Relaxed structures from a DFT study of Cl on Si's site in Si (Fd-3m)

They can include metastable forms and reference structures, such as a clean host or a free molecule. Learned potentials proposed many of the starting structures, and made any amorphous part.

A periodic cell (ClSi255, charge +2, net moment 1 μB), relaxed in HSE06:
256
Lattice="-10.8781 10.8781 10.8781 10.8781 -10.8781 10.8781 10.8781 10.8781 -10.8781" pbc="T T T"
Si 10.875 10.878 -10.87
Si 9.515 9.516 -9.515
Si 8.156 10.877 -8.158
Si 6.797 9.519 -6.799
Si 12.235 9.516 -6.803
Si 9.516 12.237 -6.802
Si 6.799 14.952 -6.8
Si 16.314 5.439 -5.44
Si 8.154 8.156 -5.443
Si 13.595 8.156 -5.446
Si 10.875 10.876 -5.446
Si 8.158 13.595 -5.44
Si 5.447 16.307 -5.43
Si 4.09 4.097 -4.058
Si 9.519 4.08 -4.078
Si 6.8 6.8 -4.078
Si 12.237 6.795 -4.088
Si 4.079 9.52 -4.078
Si 9.515 9.518 -4.088
Si 6.792 12.24 -4.086
Si 4.077 14.953 -4.077
Si 5.438 2.719 -2.709
Si 16.314 2.719 -2.718
Si 2.713 5.449 -2.707
Si 8.156 5.437 -2.721
Si 13.59 5.426 -2.735
Si 5.437 8.158 -2.72
Si 10.869 8.15 -2.734
Si 2.719 10.878 -2.719
Si 8.146 10.871 -2.734
Si 5.438 13.595 -2.718
Si 2.725 16.308 -2.708
Si 9.522 1.362 -1.354
Si 6.801 4.082 -1.354
Si 12.238 4.076 -1.361
Si 17.678 4.075 -1.362
Si 4.082 6.804 -1.354
Si 9.518 6.798 -1.362
Si 14.97 6.778 -1.386
Si 1.361 9.519 -1.36
Si 6.795 9.519 -1.361
Si 4.077 12.238 -1.36
Si 9.498 12.252 -1.385
Si 1.357 14.953 -1.354
Si 6.794 14.959 -1.362
Si 4.082 1.364 -1.345
Si 20.392 1.358 -1.35
Si 1.361 4.083 -1.35
Si 4.077 17.673 -1.35
Si 1.355 20.393 -1.345
Si 5.441 0 0.008
Si 10.88 -0.001 0.002
Si 16.315 0.001 0.002
Si 2.719 2.722 0.008
Si 8.159 2.72 0.002
Si 13.596 2.715 -0.002
Si 19.033 2.72 0.005
Si -0.001 5.442 0.005
Si 5.439 5.44 0.002
Si 10.873 5.434 -0.006
Si 16.316 5.432 0
Si 13.561 8.123 -0.043
Si 2.718 8.161 0.002
Si 8.153 8.153 -0.006
Si 10.842 10.841 -0.043
Si 0.004 10.88 -0.002
Si 5.434 10.877 -0.002
Si 2.72 13.596 0.001
Si 8.151 13.597 0
Si 0 16.317 0.002
Si 5.439 16.314 0.005
Si 2.719 19.034 0.008
Si 4.078 -1.359 1.363
Si 9.519 -1.357 1.361
Si 14.956 -1.358 1.36
Si 1.361 1.358 1.363
Si 6.801 1.362 1.363
Si 12.238 1.359 1.36
Si 17.675 1.357 1.361
Si -1.354 4.073 1.358
Si 4.081 4.082 1.363
Si 9.52 4.078 1.362
Si 14.96 4.069 1.356
Si 1.362 6.8 1.361
Si 6.797 6.8 1.362
Si 12.244 6.777 1.362
Si -1.35 9.516 1.356
Si 4.078 9.519 1.36
Si 9.496 9.525 1.362
Si 1.361 12.237 1.36
Si 6.788 12.241 1.357
Si -1.359 14.956 1.362
Si 4.076 14.956 1.361
Si 1.357 17.674 1.363
Si 5.436 -2.717 2.721
Si 10.877 -2.715 2.721
Si 16.317 -2.716 2.718
Si 2.719 0 2.721
Si 8.16 0.001 2.72
Si 13.597 0 2.718
Si 0.002 2.717 2.721
Si 5.444 2.725 2.719
Si 10.878 2.716 2.718
Si 16.317 2.715 2.721
Si -2.706 5.425 2.726
Si 2.72 5.441 2.72
Si 8.166 5.447 2.716
Si 13.599 5.42 2.72
Si 0.004 8.158 2.721
Si 5.435 8.159 2.718
Si 10.882 8.163 2.688
Si -2.701 10.876 2.72
Si 2.719 10.878 2.718
Si 8.139 10.88 2.721
Si 0.003 13.598 2.718
Si 5.434 13.598 2.721
Si 2.718 16.316 2.72
Si -0.006 19.031 2.72
Si 9.517 -4.074 4.078
Si 14.959 -4.07 4.083
Si 6.8 -1.359 4.076
Si 12.24 -1.358 4.078
Si 4.082 1.363 4.075
Si 9.519 1.359 4.079
Si 14.955 1.358 4.079
Si 1.36 4.081 4.076
Si 6.806 4.086 4.08
Si 12.235 4.07 4.083
Si -1.355 6.798 4.078
Si 4.078 6.8 4.079
Si 9.526 6.807 4.091
Si 14.957 6.773 4.08
Si -4.054 9.518 4.079
Si 1.361 9.52 4.079
Si 6.789 9.516 4.083
Si -1.351 12.24 4.083
Si 4.077 12.236 4.079
Si 9.492 12.238 4.08
Si -4.087 14.95 4.091
Si 1.36 14.956 4.079
Si 6.793 14.959 4.078
Si -1.367 17.67 4.08
Si 4.078 17.675 4.076
Si 12.119 9.401 4.255
Si 10.87 -5.429 5.448
Si 16.313 -5.435 5.44
Si 8.158 -2.716 5.438
Si 13.596 -2.715 5.442
Si 5.441 0.003 5.432
Si 10.881 0.002 5.436
Si 16.313 -0.002 5.436
Si 2.722 2.722 5.432
Si 8.162 2.722 5.435
Si 13.598 2.715 5.442
Si 0.003 5.439 5.438
Si 5.441 5.443 5.435
Si 10.881 5.435 5.44
Si -2.71 8.151 5.448
Si 2.721 8.162 5.436
Si 8.154 8.162 5.44
Si 0.004 10.877 5.442
Si 5.434 10.879 5.442
Si -2.716 13.594 5.439
Si 2.717 13.594 5.436
Si 8.148 13.606 5.448
Si -0.003 16.313 5.435
Si -5.404 10.837 5.484
Si 9.516 -6.797 6.803
Si 6.801 -4.082 6.793
Si 12.239 -4.074 6.801
Si 4.082 -1.363 6.783
Si 9.525 -1.362 6.792
Si 1.356 1.363 6.783
Si 6.802 1.36 6.79
Si 12.237 1.358 6.8
Si -1.363 4.082 6.793
Si 4.079 4.083 6.79
Si 9.517 4.078 6.8
Si -4.078 6.797 6.803
Si 1.357 6.806 6.792
Si 6.797 6.798 6.8
Si 12.227 6.782 6.819
Si -6.796 9.515 6.839
Si -1.356 9.52 6.801
Si 4.077 9.518 6.8
Si 9.5 9.508 6.82
Si -4.063 12.249 6.819
Si 1.361 12.238 6.8
Si 6.794 12.236 6.802
Si 4.081 14.95 6.792
Si 5.438 -2.719 8.146
Si 2.719 0 8.132
Si 8.171 0.007 8.143
Si 0 2.719 8.146
Si 5.447 2.728 8.144
Si 2.726 5.452 8.144
Si 10.866 -8.147 8.178
Si 8.155 -5.436 8.162
Si 10.878 -2.717 8.16
Si 10.88 2.721 8.158
Si -2.717 5.436 8.162
Si 8.16 5.441 8.157
Si -5.428 8.147 8.178
Si 0.002 8.159 8.16
Si 5.44 8.161 8.158
Si 10.877 8.159 8.17
Si -8.159 10.878 8.185
Si -2.711 10.872 8.17
Si 2.719 10.878 8.159
Si 8.149 10.884 8.171
Si -0.002 13.596 8.158
Si 9.522 -4.081 9.516
Si 1.361 -1.359 9.484
Si 6.819 -1.373 9.492
Si 4.078 1.358 9.484
Si 9.521 1.359 9.517
Si 1.345 4.1 9.493
Si 6.799 4.08 9.516
Si -1.362 6.803 9.516
Si 4.078 6.802 9.517
Si 9.515 6.796 9.524
Si -4.076 9.52 9.528
Si 1.359 9.521 9.518
Si 6.794 9.516 9.524
Si 4.079 12.236 9.518
Si 5.474 0.036 10.835
Si 2.756 2.755 10.836
Si 8.165 -2.718 10.878
Si 8.163 2.724 10.872
Si 0.001 5.446 10.878
Si 5.444 5.444 10.872
Si -2.717 8.159 10.883
Si 2.721 8.163 10.876
Si 8.157 8.159 10.88
Si 4.32 -1.601 11.993
Si 1.118 1.6 11.995
Si 6.822 -4.103 12.225
Si 6.82 1.353 12.24
Si -1.384 4.103 12.225
Si 4.072 4.102 12.24
Si -4.086 6.805 12.236
Si 1.356 6.809 12.235
Si 6.797 6.8 12.24
Si 5.479 -2.76 13.632
Si 5.435 2.716 13.565
Si -0.041 2.76 13.633
Si 8.15 5.431 13.594
Si -2.734 5.453 13.604
Si 2.717 5.459 13.599
Cl 2.711 0.003 13.903
Si 1.359 4.106 14.958
Si 4.201 1.483 15.138
Si 2.759 -2.755 16.361
Si -0.037 0.039 16.362
Si 2.679 2.756 16.363
Si 1.356 1.363 17.717

A periodic cell (ClSi255, charge +1, net moment 2 μB), relaxed in r2SCAN:
256
Lattice="-10.8885 10.8885 10.8885 10.8885 -10.8885 10.8885 10.8885 10.8885 -10.8885" pbc="T T T"
Si 9.526 9.528 -9.527
Si 10.892 8.172 -8.168
Si 8.166 10.889 -8.166
Si 9.537 6.815 -6.802
Si 6.805 9.528 -6.805
Si 10.893 5.449 -5.441
Si 8.166 8.167 -5.445
Si 10.885 10.888 -5.444
Si 8.165 13.609 -5.444
Si 9.535 4.089 -4.078
Si 14.97 4.096 -4.07
Si 6.805 6.806 -4.082
Si 12.249 6.813 -4.078
Si 9.523 9.531 -4.082
Si 6.789 12.251 -4.097
Si 4.08 14.97 -4.081
Si 5.445 2.717 -2.719
Si 10.893 2.725 -2.718
Si 16.327 2.726 -2.718
Si 8.166 5.445 -2.722
Si 13.607 5.461 -2.706
Si 5.439 8.164 -2.726
Si 10.884 8.168 -2.719
Si 8.14 10.888 -2.742
Si 5.441 13.61 -2.723
Si 2.721 16.317 -2.706
Si 4.084 1.359 -1.358
Si 9.536 1.365 -1.353
Si 14.969 1.362 -1.357
Si 6.805 4.084 -1.361
Si 12.25 4.088 -1.354
Si 4.081 6.793 -1.374
Si 9.524 6.809 -1.358
Si 1.365 9.524 -1.366
Si 6.796 9.527 -1.366
Si 4.08 12.249 -1.363
Si 9.495 12.251 -1.386
Si 1.361 14.962 -1.351
Si 6.8 14.972 -1.361
Si 4.08 17.692 -1.359
Si 1.356 20.413 -1.357
Si 5.446 0 0.002
Si 10.891 -0.001 0.005
Si 16.324 0.001 0.009
Si 21.773 0.001 0
Si 2.72 2.72 0
Si 8.166 2.722 0
Si 13.608 2.723 0.003
Si 0.005 5.44 -0.003
Si 5.438 5.44 -0.003
Si 10.884 5.447 0.002
Si 2.723 8.159 -0.008
Si 8.152 8.164 -0.003
Si 13.582 8.19 0.025
Si 0.01 10.888 -0.004
Si 5.439 10.887 -0.003
Si 10.836 10.874 -0.033
Si 2.723 13.606 0.005
Si 8.158 13.611 0
Si 0.005 16.338 -0.002
Si 4.078 -1.355 1.361
Si 9.525 -1.361 1.361
Si 14.967 -1.361 1.366
Si 1.359 1.359 1.36
Si 6.805 1.361 1.362
Si 12.248 1.362 1.363
Si 17.694 1.36 1.361
Si -1.352 4.075 1.358
Si 4.081 4.079 1.36
Si 9.523 4.084 1.364
Si 14.972 4.08 1.363
Si 1.365 6.801 1.357
Si 6.795 6.801 1.36
Si 12.243 6.8 1.378
Si -1.345 9.523 1.357
Si 4.081 9.524 1.357
Si 9.501 9.528 1.363
Si 1.365 12.247 1.363
Si 6.794 12.253 1.359
Si -1.349 14.978 1.362
Si 4.08 14.974 1.362
Si 1.363 17.697 1.362
Si 5.435 -2.713 2.723
Si 10.885 -2.722 2.722
Si 16.334 -2.72 2.722
Si 2.717 0.001 2.722
Si 8.166 0 2.722
Si 13.606 0 2.722
Si 0.003 2.718 2.724
Si 5.435 2.713 2.721
Si 10.885 2.722 2.722
Si 16.334 2.721 2.723
Si -2.703 5.429 2.728
Si 2.722 5.441 2.721
Si 8.141 5.425 2.721
Si 13.609 5.435 2.725
Si 10.836 8.134 2.709
Si 0.01 8.163 2.722
Si 5.439 8.164 2.721
Si -2.693 10.889 2.722
Si 2.725 10.889 2.722
Si 8.146 10.889 2.722
Si 0.009 13.615 2.723
Si 5.438 13.614 2.724
Si -2.702 16.35 2.716
Si 2.722 16.336 2.723
Si 4.081 -4.079 4.084
Si 14.973 -4.08 4.081
Si 1.36 -1.358 4.084
Si 6.805 -1.361 4.082
Si 12.248 -1.362 4.08
Si -1.363 1.361 4.083
Si 4.078 1.356 4.083
Si 9.526 1.361 4.083
Si 14.967 1.361 4.078
Si -4.083 4.081 4.083
Si 1.363 4.08 4.082
Si 6.79 4.07 4.084
Si 12.244 4.08 4.087
Si -1.349 6.8 4.083
Si 4.08 6.804 4.083
Si 9.494 6.78 4.084
Si 14.964 6.793 4.089
Si -4.039 9.523 4.088
Si 1.365 9.53 4.081
Si 6.794 9.525 4.086
Si 9.502 12.248 4.083
Si -1.345 12.254 4.088
Si 4.081 12.254 4.088
Si -4.049 15 4.092
Si 1.365 14.977 4.087
Si 6.796 14.977 4.084
Si 12.034 9.336 4.275
Si 5.438 -5.44 5.447
Si 2.72 -2.719 5.445
Si 8.166 -2.722 5.444
Si 13.609 -2.722 5.441
Si 5.446 0.001 5.442
Si 10.892 0.002 5.439
Si 16.324 -0.001 5.435
Si 2.723 2.721 5.444
Si 8.165 2.723 5.442
Si 13.611 2.722 5.443
Si -5.442 5.441 5.449
Si 0.005 5.44 5.446
Si 5.441 5.443 5.443
Si 10.885 5.445 5.443
Si 2.723 8.172 5.439
Si 8.157 8.166 5.445
Si 0.009 10.889 5.448
Si 5.438 10.89 5.447
Si -2.707 13.614 5.446
Si 8.152 13.614 5.448
Si 13.612 8.137 5.474
Si -2.7 8.154 5.456
Si -5.384 10.85 5.494
Si 10.836 10.902 5.477
Si 2.723 13.619 5.452
Si 6.805 -4.084 6.805
Si 12.25 -4.088 6.798
Si 4.084 -1.359 6.802
Si 9.538 -1.364 6.796
Si 14.969 -1.362 6.801
Si 1.356 1.365 6.802
Si 6.806 1.361 6.803
Si 12.251 1.36 6.802
Si -1.362 4.082 6.805
Si 4.08 4.085 6.803
Si 9.526 4.082 6.805
Si -4.081 6.804 6.807
Si 1.361 6.816 6.795
Si 6.8 6.805 6.806
Si 12.246 6.783 6.828
Si -6.813 9.522 6.817
Si -1.349 9.528 6.811
Si 4.08 9.528 6.807
Si 9.494 9.527 6.831
Si -4.051 12.26 6.83
Si 1.365 12.253 6.81
Si 6.795 12.251 6.81
Si 13.607 -5.46 8.149
Si 8.186 0.007 8.149
Si 2.721 5.461 8.15
Si 8.166 -5.444 8.166
Si 5.446 -2.717 8.163
Si 10.893 -2.725 8.162
Si 2.721 0.003 8.157
Si 13.611 0 8.163
Si -0.003 2.721 8.167
Si 5.447 2.727 8.163
Si 10.894 2.724 8.162
Si -2.721 5.442 8.169
Si 8.167 5.447 8.164
Si -5.442 8.162 8.17
Si 0.005 8.165 8.171
Si 5.441 8.167 8.168
Si 10.884 8.168 8.166
Si -8.168 10.886 8.175
Si -2.704 10.883 8.181
Si 2.722 10.889 8.17
Si 8.141 10.89 8.186
Si 6.805 -6.806 9.526
Si 12.25 -6.812 9.522
Si 4.093 -4.062 9.548
Si 9.536 -4.089 9.522
Si 6.84 -1.37 9.5
Si 1.356 -1.344 9.522
Si 4.077 1.365 9.516
Si 9.54 1.361 9.522
Si 1.358 4.106 9.504
Si 6.808 4.085 9.526
Si -1.362 6.806 9.528
Si 4.08 6.807 9.525
Si 9.526 6.806 9.528
Si -4.083 9.528 9.529
Si 1.363 9.528 9.53
Si 6.789 9.527 9.541
Si 9.523 12.247 9.527
Si 5.507 0.037 10.838
Si 8.166 -8.166 10.889
Si 5.445 -5.447 10.893
Si 8.182 -2.724 10.886
Si 8.188 2.734 10.877
Si 2.725 2.754 10.857
Si -5.447 5.446 10.889
Si -0.003 5.444 10.89
Si 5.447 5.448 10.884
Si -8.166 8.168 10.889
Si -2.724 8.167 10.89
Si 2.723 8.167 10.89
Si 8.165 8.168 10.888
Si 1.135 1.563 12.048
Si 4.303 -1.479 12.132
Si 6.838 -4.109 12.239
Si 6.849 1.366 12.245
Si -1.394 4.109 12.249
Si 4.077 4.095 12.246
Si -4.099 6.819 12.248
Si 1.356 6.809 12.246
Si 6.806 6.808 12.249
Si 5.505 -2.772 13.65
Cl 3.245 0.015 13.593
Si -0.053 2.755 13.626
Si 5.507 2.773 13.575
Si -2.748 5.465 13.612
Si 2.721 5.454 13.608
Si 1.356 4.089 14.956
Si -1.365 6.805 14.969
Si 4.3 1.477 15.088
Si 2.694 2.698 16.309
Si -0.004 5.442 16.331
Si 5.446 5.447 16.328
Si 1.355 1.344 17.699
Si -1.365 4.08 17.691
Si 4.093 4.063 17.673
Si -0.004 2.721 19.052

A periodic cell (ClSi255, charge +1, net moment 2 μB), relaxed in HSE06:
256
Lattice="-10.8781 10.8781 10.8781 10.8781 -10.8781 10.8781 10.8781 10.8781 -10.8781" pbc="T T T"
Si 9.517 9.519 -9.518
Si 10.882 8.164 -8.16
Si 8.158 10.878 -8.158
Si 9.529 6.808 -6.795
Si 6.799 9.519 -6.799
Si 10.884 5.444 -5.436
Si 8.159 8.159 -5.439
Si 10.875 10.878 -5.439
Si 8.158 13.596 -5.439
Si 9.527 4.085 -4.074
Si 14.955 4.094 -4.065
Si 6.799 6.799 -4.078
Si 12.239 6.807 -4.074
Si 9.514 9.521 -4.078
Si 6.782 12.239 -4.094
Si 4.076 14.956 -4.077
Si 10.884 2.723 -2.715
Si 16.311 2.723 -2.715
Si 8.159 5.44 -2.719
Si 13.595 5.458 -2.701
Si 5.433 8.155 -2.724
Si 10.875 8.161 -2.715
Si 8.131 10.877 -2.741
Si 5.436 13.597 -2.721
Si 2.719 16.301 -2.703
Si 4.081 1.358 -1.356
Si 9.529 1.363 -1.351
Si 14.955 1.361 -1.355
Si 6.799 4.08 -1.36
Si 12.239 4.085 -1.352
Si 4.077 6.785 -1.374
Si 9.515 6.803 -1.356
Si 1.365 9.514 -1.365
Si 6.789 9.517 -1.365
Si 4.077 12.237 -1.362
Si 9.484 12.239 -1.386
Si 6.794 14.958 -1.36
Si 4.076 17.675 -1.358
Si 1.355 20.393 -1.356
Si 1.36 14.947 -1.349
Si 5.441 0 0.002
Si 10.882 -0.001 0.005
Si 16.308 0.001 0.01
Si 21.753 0.001 0
Si 2.718 2.717 0
Si 8.159 2.719 0
Si 13.596 2.72 0.003
Si 0.005 5.435 -0.003
Si 5.433 5.435 -0.003
Si 10.875 5.443 0.002
Si 2.721 8.15 -0.009
Si 8.145 8.156 -0.003
Si 0.011 10.878 -0.004
Si 5.434 10.876 -0.003
Si 10.822 10.865 -0.035
Si 2.722 13.593 0.005
Si 8.151 13.598 0
Si 0.006 16.323 -0.002
Si 4.074 -1.354 1.36
Si 9.517 -1.359 1.36
Si 14.953 -1.36 1.366
Si 1.358 1.357 1.359
Si 6.799 1.36 1.361
Si 12.236 1.361 1.362
Si 17.678 1.359 1.36
Si -1.35 4.07 1.356
Si 4.077 4.075 1.359
Si 9.514 4.081 1.363
Si 14.959 4.076 1.362
Si 1.365 6.794 1.356
Si 6.789 6.794 1.358
Si 12.232 6.794 1.379
Si -1.342 9.514 1.355
Si 4.077 9.514 1.355
Si 9.493 9.519 1.361
Si 1.365 12.235 1.362
Si 6.787 12.241 1.357
Si -1.345 14.964 1.361
Si 4.077 14.96 1.361
Si 1.362 17.681 1.361
Si 5.43 -2.709 2.721
Si 10.875 -2.72 2.72
Si 16.319 -2.718 2.719
Si 2.715 0 2.72
Si 8.158 0 2.72
Si 13.593 0 2.72
Si 0.003 2.715 2.721
Si 5.43 2.71 2.718
Si 10.875 2.72 2.719
Si 16.319 2.718 2.72
Si -2.7 5.423 2.726
Si 2.72 5.435 2.719
Si 8.131 5.418 2.718
Si 13.597 5.43 2.722
Si 10.823 8.124 2.707
Si 0.011 8.154 2.719
Si 5.434 8.156 2.718
Si -2.687 10.878 2.72
Si 2.723 10.878 2.72
Si 8.138 10.878 2.72
Si 0.011 13.602 2.72
Si 5.434 13.601 2.721
Si -2.699 16.334 2.713
Si 2.721 16.321 2.72
Si 4.077 -4.075 4.081
Si 14.959 -4.076 4.078
Si 1.358 -1.357 4.08
Si 6.799 -1.36 4.079
Si 12.237 -1.361 4.077
Si -1.361 1.359 4.079
Si 4.074 1.354 4.079
Si 9.517 1.36 4.079
Si 14.952 1.36 4.074
Si -4.078 4.077 4.079
Si 1.362 4.076 4.079
Si 6.782 4.065 4.081
Si 12.233 4.076 4.083
Si -1.346 6.792 4.079
Si 4.077 6.797 4.079
Si 9.483 6.772 4.08
Si 14.95 6.787 4.086
Si -4.03 9.513 4.085
Si 1.365 9.521 4.077
Si 6.787 9.516 4.082
Si -1.342 12.243 4.084
Si 4.077 12.242 4.084
Si 9.492 12.237 4.079
Si -4.044 14.985 4.089
Si 1.365 14.963 4.083
Si 6.789 14.963 4.081
Si 12.019 9.324 4.274
Si 5.433 -5.434 5.443
Si 2.718 -2.717 5.44
Si 8.159 -2.719 5.439
Si 13.596 -2.72 5.436
Si 5.441 0.001 5.437
Si 10.882 0.001 5.434
Si 16.308 -0.001 5.429
Si 2.721 2.718 5.439
Si 8.157 2.72 5.438
Si 13.599 2.719 5.438
Si -5.436 5.435 5.445
Si 0.006 5.434 5.441
Si 5.436 5.437 5.438
Si 10.875 5.44 5.437
Si 2.722 8.164 5.434
Si 8.15 8.158 5.439
Si 0.011 10.879 5.444
Si 5.434 10.88 5.442
Si -2.703 13.601 5.441
Si 2.721 13.607 5.448
Si 8.144 13.601 5.442
Si -2.694 8.145 5.453
Si 13.599 8.127 5.471
Si -5.373 10.836 5.491
Si 10.822 10.891 5.474
Si 6.799 -4.08 6.799
Si 12.239 -4.085 6.791
Si 4.081 -1.358 6.796
Si 9.529 -1.363 6.79
Si 14.955 -1.361 6.795
Si 1.355 1.363 6.796
Si 6.8 1.36 6.797
Si 12.24 1.359 6.796
Si -1.36 4.078 6.799
Si 4.076 4.082 6.797
Si 9.518 4.079 6.798
Si -4.076 6.796 6.802
Si 1.36 6.81 6.788
Si 6.793 6.798 6.799
Si 12.235 6.776 6.822
Si -6.806 9.512 6.811
Si -1.345 9.519 6.806
Si 4.077 9.519 6.801
Si 9.483 9.518 6.826
Si -4.045 12.248 6.825
Si 1.365 12.242 6.804
Si 6.789 12.24 6.804
Si 13.595 -5.458 8.14
Si 2.719 0.003 8.15
Si 8.179 0.006 8.142
Si 2.719 5.456 8.142
Si 8.159 -5.44 8.158
Si 5.441 -2.714 8.157
Si 10.883 -2.723 8.154
Si 13.599 -0.001 8.155
Si -0.003 2.717 8.16
Si 5.442 2.725 8.155
Si 10.885 2.722 8.153
Si -2.718 5.436 8.162
Si 8.16 5.442 8.156
Si -5.436 8.153 8.163
Si 0.006 8.157 8.164
Si 5.436 8.159 8.16
Si 10.875 8.161 8.157
Si -8.159 10.876 8.168
Si -2.7 10.872 8.174
Si 2.721 10.879 8.162
Si 8.131 10.879 8.18
Si -5.438 13.593 8.161
Si 6.799 -6.799 9.517
Si 12.239 -6.806 9.513
Si 4.089 -4.055 9.542
Si 9.527 -4.085 9.513
Si 6.834 -1.369 9.492
Si 1.354 -1.341 9.514
Si 4.072 1.366 9.507
Si 9.533 1.359 9.512
Si 1.357 4.103 9.495
Si 6.802 4.082 9.516
Si -1.36 6.799 9.52
Si 4.076 6.801 9.516
Si 9.518 6.8 9.519
Si -4.078 9.518 9.521
Si 1.362 9.519 9.522
Si 6.782 9.517 9.533
Si 9.514 12.235 9.517
Si 5.505 0.041 10.827
Si 2.721 2.752 10.846
Si 8.159 -8.158 10.878
Si 5.441 -5.441 10.884
Si 2.691 -2.692 10.907
Si 8.175 -2.722 10.876
Si 8.184 2.733 10.865
Si -5.442 5.441 10.879
Si -0.003 5.438 10.88
Si 5.442 5.443 10.873
Si -8.158 8.16 10.879
Si -2.721 8.159 10.88
Si 2.721 8.159 10.88
Si 8.157 8.16 10.878
Si 1.138 1.557 12.041
Si 4.3 -1.467 12.131
Si 6.833 -4.106 12.228
Si 6.848 1.366 12.232
Si -1.394 4.106 12.237
Si 4.073 4.091 12.232
Si -4.096 6.814 12.237
Si 1.355 6.802 12.235
Si 6.8 6.801 12.238
Si 5.505 -2.771 13.64
Cl 3.257 0.002 13.596
Si -0.056 2.754 13.611
Si 5.505 2.771 13.557
Si 2.719 5.448 13.595
Si -2.747 5.461 13.599
Si 1.354 4.083 14.939
Si -1.364 6.797 14.955
Si 4.3 1.467 15.066
Si 2.691 2.691 16.29
Si -0.003 5.435 16.315
Si 5.441 5.441 16.312
Si 1.354 1.341 17.682
Si -1.363 4.076 17.673
Si 4.089 4.055 17.653
Si -0.003 2.718 19.033
